Relaxed surfaces of LaTeF (P4/nmm)

Miller indices refer to the conventional cell with roughly a = 4.3 Å, c = 7.7 Å. A slab's termination, or an adsorbate's site, needn't be the most stable one. Unless it was free, the lattice is the bulk crystal's, which may come from another functional.

A (111) slab (10 F, 10 La and 10 Te atoms), relaxed in r2SCAN:
30
Lattice="6.1202 0 0 3.0601 8.1873 0 0 0 28.7159" pbc="T T F"
Te 3.06 1.84 7.937
La 6.12 0.934 8.261
F 4.359 7.089 8.89
F 7.881 7.089 8.89
Te 6.12 4.108 9.025
La 3.06 5.034 9.556
La 6.12 7.766 10.533
Te 6.12 0.857 11.298
F 4.54 5.895 11.501
F 7.7 5.895 11.501
Te 3.06 2.834 11.902
La 6.12 3.979 12.369
La 3.06 6.712 13.532
Te 6.12 7.762 13.861
F 4.566 4.756 14.358
F 7.674 4.756 14.358
Te 6.12 1.75 14.855
La 3.06 2.8 15.184
La 6.12 5.533 16.347
Te 3.06 6.678 16.814
F 1.58 3.617 17.215
F 4.54 3.617 17.215
Te 3.06 0.468 17.418
La 6.12 1.746 18.182
La 3.06 4.477 19.16
Te 6.12 5.404 19.691
F 1.761 2.423 19.826
F 4.359 2.423 19.826
La 3.06 0.391 20.455
Te 3.06 7.672 20.779

A (001) slab (4 F, 4 La and 4 Te atoms), relaxed in r2SCAN:
12
Lattice="4.3277 0 0 0 4.3277 0 0 0 28.5692" pbc="T T F"
Te 3.246 3.246 7.76
La 1.082 1.082 9.035
F 3.246 1.082 10.503
F 1.082 3.246 10.503
La 3.246 3.246 11.975
Te 1.082 1.082 13.151
Te 3.246 3.246 15.418
La 1.082 1.082 16.594
F 3.246 1.082 18.066
F 1.082 3.246 18.066
La 3.246 3.246 19.534
Te 1.082 1.082 20.81

A (212) slab (14 F, 14 La and 14 Te atoms), relaxed in r2SCAN:
42
Lattice="8.7405 0 0 -2.1428 9.4367 0 0 0 27.8737" pbc="T T F"
Te -1.338 8.117 7.734
La 7.533 0.986 8.526
F 3.804 8.301 8.551
F 5.127 1.323 9.268
Te 7.294 4.102 9.331
La 1.501 8.842 9.429
Te 1.718 1.925 9.685
La 5.3 6.648 9.865
F 3.81 4.612 10.19
F 2.72 7.05 10.734
La 1.525 4.764 11.145
Te 7.365 0.143 11.445
La 5.16 2.733 11.421
Te -0.533 7.298 11.432
F 3.929 0.343 11.746
F 2.833 3.157 12.642
La 1.55 0.861 12.836
Te 5.182 5.659 12.967
Te -0.538 3.346 13.213
La 3.062 8.129 13.332
F 1.792 5.859 13.494
F 0.689 8.597 14.38
La -0.58 6.327 14.542
Te 5.163 1.674 14.661
Te 6.04 8.797 14.907
La 3.074 4.158 15.037
F 1.792 1.863 15.232
F 0.695 4.676 16.127
Te 6 4.876 16.429
Te 3.015 7.158 16.441
La 8.205 2.287 16.453
La 3.099 0.255 16.728
F -0.239 7.406 17.14
F 0.815 0.407 17.684
La 5.922 7.808 18.009
Te 2.906 3.095 18.189
La 0.981 5.614 18.445
Te 6.07 0.917 18.543
F -0.503 3.696 18.605
La 5.832 4.034 19.348
F -1.323 6.155 19.323
Te 3.819 6.339 20.139

A (210) slab (12 F, 12 La and 12 Te atoms), relaxed in r2SCAN:
36
Lattice="7.5939 0 0 0 9.6769 0 0 0 26.2846" pbc="T T F"
F 2.11 6.533 7.63
Te 6.064 9.048 7.581
La 3.014 8.657 7.779
F 0.166 3.928 8.072
Te 2.87 2.059 8.432
La 6.226 2.38 8.91
La 1.789 4.971 9.397
Te 5.118 5.426 9.557
F 7.538 0.707 10.168
F 0.127 3.38 10.73
Te 2.404 8.076 10.688
La 6.315 8.262 10.827
Te 4.87 1.422 11.693
La 1.593 1.463 11.701
F 7.505 6.361 11.879
Te 2.743 4.357 12.592
La 6.093 4.431 12.553
F 7.593 9.191 12.788
F 0.001 2.421 13.496
La 1.501 7.181 13.731
Te 4.851 7.256 13.693
F 0.089 5.251 14.405
Te 2.724 0.513 14.592
La 6.001 0.472 14.584
La 1.279 3.35 15.457
Te 5.19 3.536 15.596
F 7.467 8.232 15.555
F 0.056 1.228 16.117
Te 2.476 6.187 16.727
La 5.805 6.641 16.888
La 1.368 9.232 17.375
Te 4.724 9.553 17.852
F 7.428 7.685 18.212
La 4.58 2.955 18.506
Te 1.53 2.565 18.703
F 5.484 5.079 18.654

A (311) slab (16 F, 16 La and 16 Te atoms), relaxed in r2SCAN:
48
Lattice="8.7405 0 0 -2.3122 12.0816 0 0 0 25.8852" pbc="T T F"
F 6.426 8.372 7.451
Te 5.105 4.177 7.679
Te 2.539 8.979 8.122
La -0.482 9.584 8.075
F 1.306 3.471 8.427
F 7.318 0.555 8.735
La 7.851 2.875 8.727
La 5.116 7.026 9.035
Te 2.675 0.413 9.067
Te -0.577 6.074 9.595
F 2.89 6.099 9.766
La 2.967 3.698 10.105
La 3.528 11.31 10.115
Te 6.651 9.608 10.622
F 0.489 2.798 10.906
Te 5.862 2.307 11.145
La 1.661 7.645 11.332
F 3.673 8.946 11.273
La 0.894 0.417 11.913
Te 4.954 5.794 12.142
F 1.561 5.366 12.229
F 4.724 11.45 12.369
La -0.767 4.409 12.545
Te 1.33 10.799 12.52
La 5.053 8.812 13.34
Te 2.956 2.423 13.365
F 8.302 1.772 13.516
Te -0.668 7.427 13.743
F 2.724 7.855 13.656
La 5.704 0.723 13.973
F 0.612 4.276 14.612
La 2.625 5.576 14.553
Te -1.577 10.915 14.74
F 3.796 10.424 14.98
Te 6.375 3.614 15.263
La 0.757 1.912 15.77
La 1.319 9.524 15.781
F 1.395 7.123 16.119
Te 4.862 7.148 16.29
Te 3.923 0.727 16.818
La -0.831 6.196 16.85
F 8.021 0.585 17.15
La 5.175 10.347 17.158
F 2.979 9.751 17.458
La 4.767 3.638 17.81
Te 1.746 4.243 17.763
Te -0.82 9.044 18.206
F 6.6 4.85 18.434

A (213) slab (14 F, 14 La and 14 Te atoms), relaxed in r2SCAN:
42
Lattice="9.6769 0 0 -1.9354 9.5592 0 0 0 25.6336" pbc="T T F"
F 8.873 1.718 7.417
Te 4.301 7.794 7.687
La 7.111 9.049 7.959
F 6.188 2.377 8.091
Te 1.337 4.724 8.596
La 8.129 3.422 8.856
Te 0.368 9.135 9.085
La 5.173 0.764 9.501
F 3.743 2.77 9.717
Te 7.262 6.455 9.811
La 4.275 5.122 9.929
F 6.267 3.482 10.479
Te 8.258 0.729 10.772
La 1.685 2.175 11.035
F -0.61 3.889 11.131
La 0.449 6.196 11.409
Te 3.346 7.718 11.544
F 2.56 4.457 11.786
F 5.379 5.024 12.523
Te 4.405 1.628 12.723
La 7.212 3.247 12.734
La 6.336 7.333 12.899
Te -0.534 8.951 12.911
F 8.169 5.555 13.111
F 1.311 6.122 13.848
Te 0.525 2.862 14.089
La 3.421 4.384 14.225
F 4.481 6.691 14.503
La 2.186 8.405 14.599
Te 7.225 0.291 14.862
F 7.281 7.098 15.155
La -0.405 5.458 15.705
Te 6.286 4.125 15.823
F 0.127 7.81 15.917
La 0.633 0.257 16.133
Te 3.503 1.445 16.548
La 5.418 7.158 16.778
Te 2.533 5.856 17.037
F 7.36 8.203 17.543
La 6.436 1.531 17.675
Te -0.43 2.786 17.946
F 4.675 8.862 18.217
